Relaxed crystal structures

ScW2 (Fd-3m), relaxed in r2SCAN:
{"group": "Fd-3m", "origin": 2, "cell": {"a": 7.614}, "sites": [["Sc", "8a", 0.125, 0.125, 0.125], ["W", "16d", 0.5, 0.5, 0.5]]}

W2Al (P42/mnm), relaxed in r2SCAN:
{"group": "P4_2/mnm", "cell": {"a": 9.553, "c": 4.984}, "sites": [["W", "4f", 0.3952, 0.3952, 0], ["W", "8i", 0.1282, 0.4638, 0], ["W", "8j", 0.1814, 0.1814, 0.2486], ["Al", "2a", 0, 0, 0], ["Al", "8i", 0.0667, 0.7379, 0]]}

W2Al (P-3m1), relaxed in r2SCAN:
{"group": "P-3m1", "cell": {"a": 4.438, "c": 2.724}, "sites": [["Al", "1a", 0, 0, 0], ["W", "2d", "1/3", "2/3", 0.3669]]}

W2Si (Fddd), relaxed in r2SCAN:
{"group": "Fddd", "origin": 2, "cell": {"a": 4.86, "b": 8.455, "c": 16.826}, "sites": [["W", "16f", 0.125, 0.2962, 0.125], ["W", "16g", 0.125, 0.125, 0.5453], ["Si", "16g", 0.125, 0.125, 0.001]]}

W2Si (I4/mcm), relaxed in r2SCAN:
{"group": "I4/mcm", "cell": {"a": 5.944, "c": 4.896}, "sites": [["Si", "4a", 0, 0, 0.25], ["W", "8h", 0.1594, 0.6594, 0]]}

W2C (Pbcn), relaxed in r2SCAN:
{"group": "Pbcn", "cell": {"a": 4.716, "b": 6.079, "c": 5.207}, "sites": [["W", "8d", 0.244, 0.1232, 0.0811], ["C", "4c", 0, 0.3788, 0.25]]}
